Relaxed crystal structures

Ca5Bi3O (I4/mcm), relaxed in HSE06:
{"group": "I4/mcm", "cell": {"a": 8.394, "c": 14.648}, "sites": [["Ca", "4c", 0, 0, 0], ["Ca", "16l", 0.1442, 0.6442, 0.1545], ["Bi", "4a", 0, 0, 0.25], ["Bi", "8h", 0.3517, 0.8517, 0], ["O", "4b", 0, 0.5, 0.25]]}

Ca5Bi3O (Fmmm), relaxed in HSE06:
{"group": "Fmmm", "cell": {"a": 11.714, "b": 12.046, "c": 14.631}, "sites": [["Ca", "8e", 0.25, 0.25, 0], ["Ca", "16m", 0, 0.1442, 0.1569], ["Ca", "16n", 0.1441, 0, 0.3481], ["Bi", "8f", 0.25, 0.25, 0.25], ["Bi", "8g", 0.1431, 0, 0], ["Bi", "8h", 0, 0.3464, 0], ["O", "8i", 0, 0, 0.2512]]}

Ca3Bi2Te6 (R-3m), relaxed in HSE06:
{"group": "R-3m", "cell": {"a": 4.46, "c": 65.869}, "sites": [["Ca", "3a", 0, 0, 0], ["Ca", "6c", 0, 0, 0.277], ["Bi", "6c", 0, 0, 0.449], ["Te", "6c", 0, 0, 0.0846], ["Te", "6c", 0, 0, 0.1927], ["Te", "6c", 0, 0, 0.3615]]}

CaMg2Bi2 (P-3m1), relaxed in HSE06:
{"group": "P-3m1", "cell": {"a": 4.754, "c": 7.697}, "sites": [["Ca", "1a", 0, 0, 0], ["Mg", "2d", "1/3", "2/3", 0.3717], ["Bi", "2d", "1/3", "2/3", 0.758]]}

Ca2BiScO6 (P21/c), relaxed in HSE06:
{"group": "P2_1/c", "cell": {"a": 5.564, "b": 5.75, "c": 9.727, "beta": 124.78}, "sites": [["Ca", "4e", 0.2649, 0.0534, 0.7502], ["Bi", "2a", 0, 0, 0], ["Sc", "2d", 0.5, 0, 0.5], ["O", "4e", 0.1408, 0.0427, 0.2484], ["O", "4e", 0.2536, 0.702, 0.0574], ["O", "4e", 0.3571, 0.2, 0.0561]]}

CaBi2Ta2O9 (Cmc21), relaxed in HSE06:
{"group": "Cmc2_1", "cell": {"a": 25.25, "b": 5.438, "c": 5.509}, "sites": [["Ca", "4a", 0, 0.2449, 0], ["Bi", "8b", 0.1991, 0.2173, 0.0619], ["Ta", "8b", 0.0808, 0.2517, 0.467], ["O", "4a", 0, 0.3269, 0.4307], ["O", "8b", 0.0608, 0.034, 0.7319], ["O", "8b", 0.0852, 0.4539, 0.158], ["O", "8b", 0.1528, 0.1675, 0.4513], ["O", "8b", 0.2523, 0.4755, 0.2732]]}
